Relaxed structures: Pa-3 RuSe2(100) on Amm2 BaTiO3(100)

1 cell of RuSe2(100) on 2 of BaTiO3(100), with [001] along [010]; the film is strained by −4.6% and −4.8% in the plane and +2.1% along its normal. The learned potential PET-MAD placed the film on the substrate, for up to three pairs of terminations. DFT then relaxed up to 6 Å on each side of the interface, with the rest of the substrate held and the rest of the film rigid, and the same atoms of each slab alone.

The strained slab of Pa-3 RuSe2(100) alone (16 Ru and 32 Se atoms), relaxed in r2SCAN+rVV10:
48
Lattice="-4.0028 4.0134 0 -4.024 -4.0134 0 0 0 36" pbc="T T F"
Se -1.806 -1.094 6.556
Se -2.676 2.042 6.556
Ru -7.784 -0.038 7.471
Ru -3.737 -0.005 7.471
Se -4.846 -2.018 8.113
Se -5.768 1.066 8.112
Se -2.847 0.022 9.627
Se -3.789 3.086 9.627
Ru -5.819 -1.973 10.394
Ru -5.81 2.039 10.395
Se -3.816 -3.038 11.166
Se -4.75 0.033 11.166
Se -1.809 -1.028 12.674
Se -2.739 2.045 12.675
Ru -7.826 0.035 13.437
Ru -3.812 0.036 13.437
Se -4.881 -1.975 14.202
Se -5.814 1.1 14.203
Se -2.874 0.033 15.715
Se -3.802 3.105 15.716
Ru -5.823 -1.972 16.479
Ru -5.815 2.044 16.478
Se -3.821 -3.038 17.242
Se -4.754 0.041 17.244
Se -1.809 -1.028 18.757
Se -2.739 2.045 18.758
Ru -7.826 0.035 19.52
Ru -3.812 0.036 19.52
Se -4.881 -1.975 20.285
Se -5.814 1.1 20.286
Se -2.874 0.033 21.798
Se -3.802 3.105 21.798
Ru -5.823 -1.972 22.562
Ru -5.815 2.044 22.561
Se -3.821 -3.038 23.325
Se -4.754 0.041 23.327
Se -1.807 -1.025 24.841
Se -2.744 2.042 24.84
Ru -7.822 0.034 25.613
Ru -3.809 0.033 25.613
Se -4.86 -1.981 26.373
Se -5.804 1.081 26.375
Se -2.827 -0.002 27.916
Se -3.763 3.063 27.918
Ru -5.722 -1.996 28.528
Ru -5.79 1.946 28.529
Se -3.813 -3.119 29.482
Se -4.671 0.031 29.478

The interface (10 Ba, 30 O, 16 Ru, 32 Se and 10 Ti atoms), relaxed in r2SCAN+rVV10:
98
Lattice="-4.0028 4.0134 0 -4.024 -4.0134 0 0 0 57.6" pbc="T T F"
O -3.867 -1.916 6.917
O -5.926 0.146 6.918
O -1.912 0.146 6.918
O -3.857 2.097 6.917
Ti -6.071 1.95 7.038
Ti -2.057 1.95 7.038
Ba -8.018 0.006 8.835
Ba -4.005 0.006 8.835
O -5.963 -1.945 8.917
O -5.952 2.068 8.917
Ti -2.073 -2.066 10.919
O -3.916 -1.949 10.903
O -5.96 0.1 10.904
O -1.947 0.1 10.904
Ti -2.062 1.947 10.919
O -3.906 2.064 10.903
Ba -4.019 -4.008 12.884
O -5.97 -1.952 12.884
O -1.957 -1.952 12.884
Ba -4.008 0.005 12.884
O -3.937 -1.958 14.87
Ti -2.053 -2.048 14.87
O -5.971 0.081 14.87
O -1.958 0.081 14.87
Ti -2.043 1.965 14.87
O -3.927 2.055 14.87
Ba -4.019 -4.008 16.856
O -5.97 -1.952 16.856
O -1.957 -1.952 16.856
Ba -4.008 0.005 16.856
O -3.937 -1.958 18.842
Ti -2.053 -2.048 18.842
O -5.971 0.081 18.842
O -1.958 0.081 18.842
Ti -2.043 1.965 18.842
O -3.927 2.055 18.842
Ba -4.014 -4.002 20.811
O -5.969 -1.95 20.801
O -1.956 -1.95 20.801
Ba -4.003 0.011 20.806
O -3.947 -1.964 22.83
O -5.973 0.072 22.831
O -1.956 0.073 22.835
O -3.936 2.057 22.826
Ti -2.032 -2.027 22.858
Ti -2.023 1.989 22.862
Ba -4.012 -3.998 24.742
O -5.974 -1.938 24.743
Ba -3.998 0.014 24.693
O -5.95 2.07 24.737
Se -3.797 -1.673 27.795
Se -4.673 1.48 27.772
Ru -5.738 -0.584 28.678
Ru -1.755 -0.602 28.685
Se -3.76 -3.53 29.345
Se -2.822 1.423 29.338
Se -1.78 -1.495 30.849
Se -4.844 -0.544 30.844
Ru -3.802 -2.543 31.611
Ru -3.788 1.474 31.611
Se -6.745 -0.533 32.389
Se -1.787 0.409 32.389
Se -3.803 -1.595 33.893
Se -4.733 1.479 33.894
Ru -5.806 -0.531 34.656
Ru -1.793 -0.532 34.656
Se -3.806 -3.479 35.422
Se -2.852 1.471 35.421
Se -1.794 -1.475 36.934
Se -4.868 -0.534 36.934
Ru -3.806 -2.536 37.698
Ru -3.793 1.475 37.698
Se -6.748 -0.525 38.464
Se -1.791 0.409 38.462
Se -3.803 -1.595 39.976
Se -4.733 1.479 39.977
Ru -5.806 -0.531 40.739
Ru -1.793 -0.532 40.739
Se -3.806 -3.479 41.505
Se -2.852 1.471 41.504
Se -1.794 -1.475 43.017
Se -4.868 -0.534 43.017
Ru -3.806 -2.536 43.78
Ru -3.793 1.475 43.781
Se -6.748 -0.525 44.546
Se -1.791 0.409 44.544
Se -3.801 -1.591 46.06
Se -4.738 1.475 46.06
Ru -5.803 -0.534 46.833
Ru -1.789 -0.533 46.832
Se -3.795 -3.499 47.594
Se -2.83 1.466 47.593
Se -1.754 -1.517 49.137
Se -4.821 -0.569 49.135
Ru -3.782 -2.634 49.748
Ru -3.693 1.45 49.747
Se -6.665 -0.536 50.697
Se -1.783 0.328 50.701
